Relaxed structures from a DFT study of Al substituting for Sc at the asymmetric 35.4° grain boundary (1 -4 1)/(-11 -4 5) (Σ27) in L12 Al3Sc

They can include metastable forms and reference structures, such as a clean host or a free molecule. Learned potentials proposed many of the starting structures, and made any amorphous part.

A form of the boundary (Al295Sc93), relaxed in r2SCAN:
388
Lattice="13.5538 0 0.01 -6.1608 15.6828 -0.0118 1.2837 -3.4405 31.9958" pbc="T T T"
Al 8.007 2.613 0.017
Sc 9.236 5.227 0.011
Al -3.08 7.841 0
Al -0.612 1.893 0.474
Al 0.618 4.499 0.482
Al 1.849 7.111 0.48
Al 3.075 9.725 0.471
Al 4.309 12.347 0.472
Al 5.537 14.955 0.476
Al 4.324 1.154 0.961
Sc 5.558 3.767 0.964
Al 6.783 6.384 0.958
Sc 8.011 8.99 0.963
Al -4.315 11.621 0.954
Sc -3.066 14.234 0.961
Al 0.611 10.88 1.447
Al 1.833 13.505 1.449
Al 9.228 0.431 1.454
Al 10.46 3.053 1.459
Al -1.851 5.667 1.465
Al -0.618 8.277 1.465
Sc 1.857 2.315 1.918
Sc 4.31 7.556 1.936
Al 5.55 10.166 1.92
Sc 6.763 12.806 1.941
Al -5.533 15.399 1.919
Al 3.101 4.929 1.951
Al 9.251 6.804 2.415
Al -3.065 9.451 2.394
Al -1.818 12.048 2.399
Al -0.612 14.683 2.439
Al 6.792 1.6 2.47
Al 8.003 4.199 2.467
Sc 3.09 11.325 2.85
Sc 11.702 0.864 2.852
Al -0.6 3.487 2.901
Sc 0.614 6.121 2.89
Al 1.836 8.711 2.891
Al 4.291 13.949 2.909
Al 7.976 10.621 3.34
Al 3.098 0.138 3.405
Al 4.358 2.679 3.351
Al 5.62 5.394 3.357
Al 6.781 7.978 3.384
Al -4.316 13.238 3.356
Al 9.201 2.01 3.897
Sc 10.477 4.618 3.903
Al -1.837 7.252 3.907
Sc -0.644 9.842 3.933
Al 0.622 12.467 3.876
Sc 1.844 15.096 3.876
Al 0.662 1.284 4.34
Al 1.82 3.919 4.285
Al 5.498 11.789 4.338
Al 3.047 6.611 4.351
Al 4.346 9.162 4.357
Al 6.762 14.445 4.37
Sc 9.272 8.468 4.731
Al -3.116 11.084 4.712
Sc -1.859 13.604 4.809
Al 5.603 0.515 4.897
Al 8.042 5.826 4.877
Al 11.725 2.314 5.145
Sc 6.737 3.17 5.068
Al 1.899 10.324 5.142
Al 4.22 4.408 5.346
Al 3.062 12.954 5.3
Al 10.425 -0.11 5.379
Al -0.547 5.215 5.35
Al 0.584 7.704 5.577
Al 6.767 9.604 5.741
Sc 7.948 12.283 5.688
Sc 3.184 1.751 5.829
Sc 5.557 6.957 5.86
Al -4.289 14.87 5.907
Al 0.628 13.904 6.324
Al 9.166 3.436 6.365
Al 10.44 6.258 6.35
Al -0.785 11.315 6.435
Al 0.522 3.003 6.506
Al 8.028 0.728 6.707
Al 3.154 8.137 6.711
Al -1.833 8.683 6.699
Al 5.418 13.439 6.654
Sc 2.105 5.395 6.801
Sc 4.259 10.797 6.833
Sc 13.005 0.346 6.882
Al 9.309 10.244 6.953
Al 11.63 3.838 7.081
Al 4.538 -0.593 7.206
Al 8.274 7.744 7.223
Al -3.232 12.825 7.352
Al 7.325 5.361 7.507
Al 1.516 10.091 7.597
Al 4.912 4.159 7.775
Al 10.491 -0.137 8.146
Al 6.816 11.006 8.055
Al 2.522 13.612 8.208
Al 2.378 2.819 8.251
Al 1.243 7.578 8.429
Sc -1.153 6.134 8.451
Al 7.775 13.734 8.515
Al 9.845 4.589 8.721
Al 0.083 12.459 8.656
Al 4.94 1.54 8.772
Sc 7.446 2.953 8.757
Al 6.077 7.986 8.781
Al -2.434 10.795 8.833
Sc 2.416 0.039 8.977
Al 3.779 6.492 9.023
Al 8.627 9.416 9.257
Sc 5.066 12.872 9.425
Al 1.262 4.955 9.483
Al -1.133 3.365 9.556
Al 2.627 11.258 9.614
Al 7.433 0.287 9.687
Al 9.957 1.971 9.702
Sc 0.006 9.733 9.822
Al -2.468 8.239 9.896
Al -1.181 14.583 9.956
Al 6.179 5.224 10.131
Sc 8.606 6.718 10.062
Al -3.605 13.026 10.123
Al 5.053 10.103 10.312
Sc 3.734 3.767 10.417
Sc 12.361 0.604 10.493
Al 7.525 11.662 10.479
Al 1.244 2.193 10.579
Al 2.555 8.616 10.631
Al 9.856 -0.755 10.833
Al 0.011 7.109 10.904
Al 11.109 5.585 11.004
Sc 1.271 13.427 11.034
Al 8.626 4.059 11.184
Al -1.182 11.938 11.191
Al 6.19 2.543 11.29
Al 3.736 1.055 11.428
Sc -3.611 10.427 11.471
Al 1.273 -0.449 11.606
Sc 5 7.436 11.555
Al 7.425 8.923 11.573
Al 2.508 5.967 11.789
Al 6.197 13.776 11.84
Sc 0.031 4.448 11.991
Al 3.756 12.272 11.966
Al 11.129 2.894 12.081
Al 1.299 10.767 12.153
Sc 8.64 1.404 12.265
Al 6.183 -0.08 12.409
Al -1.184 9.259 12.354
Al 9.894 7.746 12.495
Al 7.413 6.253 12.616
Sc -2.427 14.094 12.595
Al 4.963 4.774 12.764
Al -4.871 12.609 12.829
Al 2.489 3.245 12.933
Sc 6.196 11.11 12.954
Al 0.005 1.741 13.055
Al 3.748 9.602 13.062
Al 11.126 0.257 13.213
Sc 1.275 8.11 13.281
Al 8.66 -1.238 13.418
Al -1.203 6.602 13.45
Sc 9.886 5.084 13.574
Al 0.038 12.948 13.595
Al 7.418 3.589 13.726
Al -2.41 11.454 13.794
Sc 4.956 2.094 13.879
Al 2.491 0.599 14.023
Al 8.656 9.929 13.954
Al 6.179 8.437 14.065
Sc 13.597 -0.904 14.214
Al 3.742 6.952 14.214
Al 1.286 5.443 14.386
Al 4.967 13.287 14.387
Al -1.198 3.933 14.529
Sc 2.514 11.782 14.548
Al 9.892 2.422 14.674
Al 0.053 10.285 14.737
Al 7.417 0.93 14.853
Sc -2.423 8.785 14.912
Al 4.966 -0.563 15.016
Al 8.657 7.271 15.035
Sc 6.19 5.776 15.192
Al -3.654 13.625 15.208
Al 3.735 4.275 15.346
Al 7.431 12.118 15.38
Sc 1.271 2.777 15.494
Al 4.967 10.619 15.525
Al 12.352 1.266 15.637
Al 2.519 9.121 15.681
Sc 9.888 -0.232 15.817
Al 0.047 7.62 15.852
Al -2.427 6.114 15.997
Al 1.27 13.955 15.985
Al 8.653 4.607 16.142
Sc -1.188 12.459 16.176
Al 6.181 3.107 16.312
Al -3.652 10.962 16.356
Al 3.733 1.609 16.469
Sc 7.429 9.45 16.499
Al 1.27 0.11 16.613
Al 4.965 7.952 16.647
Al 12.354 -1.397 16.785
Sc 2.51 6.451 16.802
Al 0.044 4.956 16.958
Al 3.734 12.791 16.977
Sc 11.124 3.442 17.081
Al 1.283 11.297 17.14
Al 8.648 1.942 17.256
Al -1.191 9.805 17.319
Sc 6.186 0.445 17.446
Al 9.898 8.295 17.465
Al 3.733 -1.06 17.607
Al 7.415 6.784 17.607
Al 4.958 5.276 17.779
Sc -4.897 13.132 17.78
Al 2.521 3.79 17.928
Al 0.044 2.298 18.039
Al 6.209 11.629 17.971
Sc 3.744 10.134 18.115
Al 11.11 0.774 18.2
Al 1.282 8.639 18.267
Al 8.662 -0.72 18.398
Sc -1.186 7.143 18.42
Al 9.903 5.625 18.543
Al 0.04 13.465 18.575
Sc 7.425 4.118 18.713
Al -2.426 11.97 18.78
Al 4.953 2.626 18.932
Al 8.695 10.487 18.938
Sc 2.504 1.118 19.04
Al 6.211 8.982 19.061
Al 13.572 -0.382 19.164
Al 3.737 7.453 19.23
Sc 11.128 -1.866 19.398
Al 1.288 5.974 19.378
Al -1.194 4.482 19.498
Al 9.884 2.969 19.639
Al 2.518 12.307 19.585
Sc 0.061 10.823 19.728
Al 7.401 1.461 19.84
Al -2.429 9.334 19.912
Al 4.945 -0.045 20.027
Sc 8.67 7.78 20.003
Al 2.503 -1.549 20.153
Al 6.192 6.261 20.204
Al 1.275 3.304 20.42
Sc 3.701 4.792 20.439
Al 7.427 12.676 20.387
Sc 12.312 1.801 20.522
Al 4.965 11.172 20.565
Al 2.511 9.684 20.703
Al 9.882 0.29 20.803
Al 0.074 8.168 20.809
Sc 7.43 -1.199 20.96
Al -2.409 6.642 20.989
Al 8.689 5.118 21.089
Al -1.156 12.982 21.16
Al 6.146 3.612 21.362
Al 7.456 10.034 21.414
Al 1.175 0.565 21.515
Sc -3.66 11.624 21.5
Sc 4.967 8.461 21.576
Al 3.648 2.125 21.682
Al 12.305 -0.798 21.87
Sc 0.094 5.51 21.932
Al 2.522 7.004 21.862
Al 9.881 -2.356 22.037
Al 11.168 3.988 22.097
Sc 8.694 2.495 22.171
Al -1.256 10.257 22.291
Al 1.268 11.941 22.306
Al 6.073 0.969 22.379
Al 9.834 8.863 22.438
Al 7.438 7.272 22.511
Sc 3.634 -0.644 22.568
Al 0.073 2.812 22.736
Al 4.922 5.736 22.97
Sc 6.284 12.188 23.017
Al 11.134 1.433 23.16
Al 2.624 4.241 23.212
Sc 1.254 9.275 23.237
Al 3.761 10.687 23.222
Al 8.618 -0.232 23.337
Al -1.145 7.639 23.273
Al 0.925 -1.506 23.478
Sc 9.853 6.094 23.542
Al 7.458 4.65 23.565
Al 6.323 9.408 23.743
Al 6.178 -1.385 23.785
Al -1.791 12.364 23.847
Al 1.885 1.222 23.938
Al 3.788 8.069 24.218
Al 7.185 2.136 24.397
Al 1.376 6.867 24.486
Al 11.932 -0.598 24.641
Al 0.427 4.484 24.77
Al 4.162 12.821 24.788
Al -2.93 8.389 24.912
Al -0.609 1.984 25.04
Sc -4.305 11.882 25.111
Sc 4.441 1.431 25.161
Sc 6.595 6.832 25.192
Al 3.283 -1.211 25.34
Al 10.533 3.545 25.294
Al 5.546 4.09 25.282
Al 0.673 11.5 25.286
Al 8.178 9.225 25.488
Al 9.485 0.913 25.558
Al -1.74 5.97 25.643
Al -0.466 8.792 25.628
Al 8.073 -1.677 25.669
Al 12.989 -2.642 26.087
Sc 3.143 5.271 26.134
Sc 5.517 10.476 26.164
Sc 0.752 -0.056 26.306
Al 1.933 2.623 26.252
Al 8.116 4.523 26.417
Al 9.247 7.013 26.643
Al 4.48 7.819 26.648
Al -1.725 12.337 26.615
Al 5.638 -0.726 26.693
Al -3.025 9.914 26.849
Al 6.801 1.904 26.851
Sc 1.964 9.058 26.925
Al 0.658 6.402 27.116
Al 3.098 11.713 27.096
Sc 10.56 -1.377 27.184
Al 11.816 1.144 27.282
Sc -0.572 3.76 27.262
Al 1.938 -2.217 27.624
Al 4.355 3.065 27.636
Al 5.653 5.616 27.642
Al 3.202 0.439 27.656
Al 6.88 8.309 27.709
Al 8.038 10.944 27.653
Sc 6.856 -2.868 28.117
Al 8.079 -0.24 28.118
Sc 9.344 2.386 28.06
Al 10.538 4.976 28.086
Sc -1.777 7.609 28.09
Al -0.501 10.218 28.097
Al 13.017 -1.01 28.637
Al 1.919 4.25 28.61
Al 3.081 6.834 28.637
Al 4.343 9.549 28.642
Al 5.602 12.089 28.588
Al 0.724 1.607 28.654
Al 4.409 -1.721 29.084
Sc 5.61 0.903 29.143
Al 6.864 3.516 29.102
Sc 8.086 6.106 29.103
Al 9.3 8.741 29.093
Sc -3.002 11.363 29.141
Al 0.697 8.028 29.527
Al 1.908 10.628 29.523
Al 9.313 -2.455 29.555
Al 10.518 0.179 29.594
Al 11.766 2.777 29.599
Al -0.55 5.423 29.579
Al 5.6 7.298 30.042
Al 14.233 -3.171 30.074
Sc 1.937 -0.578 30.052
Al 3.15 2.062 30.073
Sc 4.39 4.671 30.057
Sc 6.844 9.913 30.076
Al 6.868 -1.278 30.544
Al 8.089 1.348 30.546
Al 9.318 3.95 30.528
Al 10.552 6.56 30.529
Al -1.759 9.174 30.534
Al -0.528 11.797 30.54
Sc 11.766 -2.006 31.033
Al 13.016 0.607 31.04
Sc 0.69 3.237 31.03
Al 1.918 5.843 31.035
Sc 3.142 8.461 31.029
Al 4.377 11.074 31.033
Al 3.164 -2.728 31.517
Al 4.391 -0.119 31.521
Al 5.625 2.503 31.522
Al 6.851 5.117 31.513
Al 8.082 7.729 31.511
Al 9.313 10.334 31.519
Sc 8.061 -3.441 31.996
Sc -0.536 7.001 31.982
Al 0.694 9.614 31.976

The guest in the perfect crystal (Al109Sc35), relaxed in r2SCAN:
144
Lattice="14.7345 0 0 -5.6671 13.6011 0 4.5337 6.8005 12.2598" pbc="T T T"
Sc 0.002 0.002 0.003
Al 2.835 0.567 0.002
Sc 5.67 1.134 0.003
Al 8.502 1.704 -0.001
Al -0.566 2.835 0.001
Sc 2.269 3.402 0.006
Al 5.103 3.969 0.001
Al 10.769 5.099 0
Sc -1.134 5.67 0.004
Al 1.702 6.238 0.001
Sc 4.535 6.802 0.002
Sc 10.203 7.935 0.004
Al -1.696 8.504 -0.001
Sc 6.802 10.203 0.028
Al 0.566 11.903 0
Sc 3.402 12.47 0.002
Al 13.036 1.136 2.045
Al 1.132 1.699 2.046
Al 3.972 2.266 2.045
Al 6.801 2.838 2.043
Al 9.635 3.402 2.045
Al 12.47 3.965 2.044
Al 0.565 4.537 2.045
Al 3.404 5.106 2.046
Al 6.235 5.669 2.046
Al 9.066 6.234 2.047
Al 11.902 6.803 2.045
Al 0.005 7.371 2.043
Al 2.835 7.936 2.044
Al 5.666 8.5 2.045
Al 8.506 9.068 2.046
Al 11.335 9.64 2.047
Al -0.564 10.203 2.046
Al 2.269 10.766 2.047
Al 5.099 11.338 2.046
Al 7.938 11.906 2.044
Al -3.966 12.469 2.045
Al -1.135 13.036 2.044
Al 1.702 13.603 2.045
Al 4.538 14.17 2.046
Sc 11.347 2.272 4.097
Al 14.18 2.837 4.092
Sc 2.268 3.402 4.063
Al 5.091 3.968 4.092
Sc 7.923 4.531 4.097
Al 10.767 5.101 4.091
Sc 13.601 5.67 4.087
Al 1.704 6.226 4.092
Sc 4.535 6.803 4.088
Al 7.368 7.367 4.089
Sc 10.204 7.935 4.087
Al 13.035 8.506 4.091
Sc 1.137 9.057 4.097
Al 3.967 9.636 4.089
Sc 6.802 10.203 4.084
Al 9.637 10.77 4.089
Sc -2.267 11.349 4.097
Al 0.568 11.901 4.091
Sc 3.4 12.471 4.087
Al 6.236 13.038 4.089
Sc 9.069 13.603 4.088
Al -2.835 14.18 4.093
Sc 0.001 14.735 4.088
Al 2.837 15.303 4.09
Al 9.636 3.403 6.133
Al 12.477 3.973 6.14
Al 6.227 5.671 6.14
Al 9.068 6.235 6.131
Al 11.902 6.803 6.129
Al 14.736 7.361 6.139
Al 2.839 7.929 6.139
Al 5.669 8.503 6.127
Al 8.504 9.068 6.13
Al 11.336 9.638 6.131
Al -0.565 10.203 6.133
Al 2.268 10.768 6.131
Al 5.1 11.338 6.13
Al 7.935 11.902 6.128
Al 10.765 12.477 6.14
Al -1.132 13.045 6.14
Al 1.701 13.602 6.129
Al 4.536 14.171 6.131
Al 7.378 14.735 6.14
Al 1.127 16.433 6.141
Al 15.331 4.517 6.164
Al 3.383 5.074 6.166
Al 10.221 15.33 6.164
Al -1.728 15.888 6.166
Sc 7.935 4.535 8.175
Al 10.767 5.099 8.174
Sc 13.582 5.683 8.174
Al 16.447 6.191 8.176
Sc 4.549 6.824 8.175
Al 7.373 7.368 8.175
Sc 10.206 7.933 8.175
Al 13.039 8.506 8.175
Sc 1.135 9.07 8.176
Al 3.965 9.639 8.177
Sc 6.802 10.203 8.175
Al 9.639 10.766 8.174
Sc 12.469 11.336 8.175
Al 0.565 11.9 8.175
Sc 3.398 12.472 8.175
Al 6.232 13.038 8.175
Sc 9.055 13.581 8.175
Al 11.892 14.215 8.174
Sc 0.022 14.723 8.176
Al 2.837 15.306 8.176
Sc 5.669 15.87 8.175
Al 8.549 16.445 8.174
Al 11.336 17.003 8.175
Al -0.612 17.561 8.176
Al 6.227 5.671 10.21
Al 9.068 6.234 10.219
Al 11.903 6.803 10.221
Al 14.736 7.36 10.21
Al 2.839 7.928 10.211
Al 5.669 8.503 10.222
Al 8.504 9.068 10.221
Al 11.336 9.637 10.219
Al 14.169 10.202 10.217
Al 2.268 10.768 10.219
Al 5.1 11.338 10.221
Al 7.935 11.903 10.223
Al 10.765 12.477 10.211
Al 13.602 13.044 10.211
Al 1.702 13.602 10.222
Al 4.536 14.171 10.219
Al 7.377 14.734 10.21
Al 10.221 15.331 10.184
Al 13.008 15.888 10.186
Al 1.127 16.433 10.211
Al 3.968 17.003 10.217
Al 6.811 17.574 10.209
Al 9.666 18.119 10.184
Al 12.451 18.676 10.186
Sc 15.871 9.057 12.254
Sc 12.467 11.348 12.253
Al 11.9 14.18 12.258
Sc 5.681 15.874 12.252
Al 8.514 16.438 12.257
Al 14.158 17.568 12.258
Sc 2.257 18.134 12.253
Al 10.772 19.826 12.257
